Relaxed surfaces of Cu2HgSnTe4 (Pna21)

Miller indices refer to the conventional cell with roughly a = 15.3 Å, b = 7.2 Å, c = 8.8 Å. A slab's termination, or an adsorbate's site, needn't be the most stable one. Unless it was free, the lattice is the bulk crystal's, which may come from another functional.

A (213) slab (40 Cu, 20 Hg, 20 Sn and 80 Te atoms), relaxed in r2SCAN+rVV10 with the first 83 atoms held:
160
Lattice="18.9676 0 0 -6.7995 19.7776 0 0 0 29.7199" pbc="T T F"
Hg 0.277 6.544 11.392
Te 12.592 9.035 11.77
Cu -1.563 9.798 11.833
Te 9.213 6.303 11.936
Sn 3.146 9.538 11.874
Hg -3.761 14.99 11.992
Te 8.947 18.368 12.001
Te 5.633 15.786 12.104
Cu 4.053 5.064 12.233
Sn -0.808 18.175 12.394
Hg 7.004 8.24 12.541
Te 13.098 4.723 12.725
Te -2.221 7.503 12.748
Cu 0.119 13.744 12.735
Cu 4.854 13.449 12.791
Te 9.641 14.484 12.779
Te -5.801 16.986 12.917
Te 16.937 3.103 13.11
Te 13.534 12.985 13.113
Hg 2.966 16.686 13.141
Cu 7.902 16.328 13.164
Cu 7.641 2.173 13.367
Te -1.46 15.642 13.423
Te 1.883 5.625 13.476
Te -1.119 11.636 13.532
Sn 8.809 11.889 13.466
Cu 10.768 5.23 13.667
Te 2.035 1.192 13.763
Te 5.864 4.081 13.772
Te 2.461 13.962 13.775
Cu 11.908 14.944 13.803
Hg 16.534 0.415 13.939
Sn 11.655 0.748 13.987
Te 9.882 2.906 14.317
Sn 0.436 3.409 14.42
Cu 14.695 3.668 14.379
Te 6.503 0.173 14.482
Hg 12.497 8.86 14.538
Te 6.237 12.238 14.548
Te 2.923 9.656 14.651
Cu -5.456 18.711 14.779
Sn -3.518 12.045 14.941
Hg 4.294 2.11 15.088
Te 14.036 1.373 15.295
Cu 2.144 7.319 15.337
Cu -2.591 7.614 15.281
Te 6.931 8.354 15.325
Te 3.588 18.371 15.272
Te 10.457 10.856 15.463
Te 10.824 6.855 15.66
Cu 5.192 10.198 15.711
Hg 0.256 10.556 15.687
Te 7.427 16.751 15.657
Cu -1.869 15.821 15.913
Sn 6.099 5.759 16.013
Te 14.798 9.512 15.969
Te 11.341 19.273 16.023
Te 15.139 5.507 16.078
Cu 1.258 18.878 16.213
Te -0.249 7.832 16.322
Cu 9.198 8.814 16.35
Te 11.493 14.839 16.309
Te -3.645 17.729 16.319
Hg 7.025 14.062 16.485
Sn 2.145 14.396 16.533
Te 0.373 16.554 16.863
Cu 5.185 17.316 16.926
Te -3.007 13.821 17.028
Sn 9.894 17.056 16.967
Hg 9.787 2.731 17.085
Te 3.527 6.109 17.094
Te 0.213 3.526 17.197
Cu 10.802 12.582 17.326
Sn 12.74 5.916 17.487
Hg -5.215 15.758 17.634
Cu 13.667 1.484 17.828
Te 0.878 12.242 17.818
Te 4.527 15.021 17.841
Cu 18.402 1.189 17.884
Te 4.221 2.224 17.871
Te 7.747 4.726 18.01
Te 8.114 0.725 18.206
Hg 16.514 4.426 18.233
Te 3.556 15.366 7.913
Te 6.769 18.182 8.186
Sn -2.441 12.536 8.451
Te 7.595 13.712 8.471
Te -0.481 15.696 8.558
Te 11.209 16.767 8.671
Te 15.507 2.001 9.185
Te 12.041 12.207 9.243
Te -4.057 14.94 9.212
Cu 1.797 16.48 9.247
Cu 8.912 17.518 9.247
Cu 12.382 14.651 9.292
Sn 5.951 15.814 9.334
Hg 2.663 13.345 9.548
Cu -2.412 16.822 9.71
Te 0.418 0.889 9.975
Hg 9.913 13.955 10.006
Te -3.36 10.464 10.128
Cu 6.879 11.967 10.064
Cu 7.759 19.591 10.099
Te -0.079 13.428 10.164
Hg 5.682 2.483 10.318
Te 3.267 3.588 10.251
Te 0.682 9.258 10.522
Te -2.635 19.164 10.554
Cu 17.36 2.041 10.87
Te 8.275 2.673 10.877
Hg 13.595 2.752 10.92
Te 4.506 11.805 10.868
Sn 11.632 18.258 10.982
Cu 9.542 0.573 11.082
Sn 14.453 6.811 11.059
Te 4.736 7.359 11.147
Cu 13.446 11.36 11.145
Te 1.711 18.084 11.107
Te 8.461 10.342 11.166
Te 12.037 0.26 11.29
Cu 2.538 1.373 11.285
Cu 10.198 8.505 11.467
Cu 2.546 3.951 17.65
Te 4.912 10.711 18.194
Cu 6.559 2.633 18.295
Cu 14.482 9.703 18.466
Te 12.082 3.42 18.585
Te 12.831 11.777 18.632
Te 8.684 12.943 18.619
Te 5.424 19.282 18.599
Sn -3.589 19.429 18.553
Hg 3.459 8.367 18.686
Cu -1.492 12.557 18.671
Te 16.029 1.795 18.92
Te 8.768 8.594 18.907
Sn -0.912 7.972 19.147
Hg 11.279 9.523 19.193
Cu 2.556 11.107 19.332
Te 13.447 7.61 19.544
Te -2.354 10.359 19.641
Hg -0.176 16.489 19.599
Te 9.616 17.236 19.696
Te 0.783 0.155 19.77
Cu 12.128 17.592 19.865
Sn 7.244 10.788 20.035
Cu 8.542 14.959 20.219
Cu 4.089 14.747 20.331
Hg 6.335 17.414 20.275
Te 1.453 8.991 20.433
Sn 3.08 19.715 20.37
Te -5.261 15.729 20.45
Cu -2.732 16.134 20.524
Te -1.946 18.539 20.59
Te 2.438 16.809 20.678
Te -1.349 14.029 20.798
Sn 12.772 13.031 21.208
Te 3.021 12.658 21.314
Te 9.945 13.143 21.346
Te 6.339 15.116 21.557
Sn 1.151 14.536 22.24
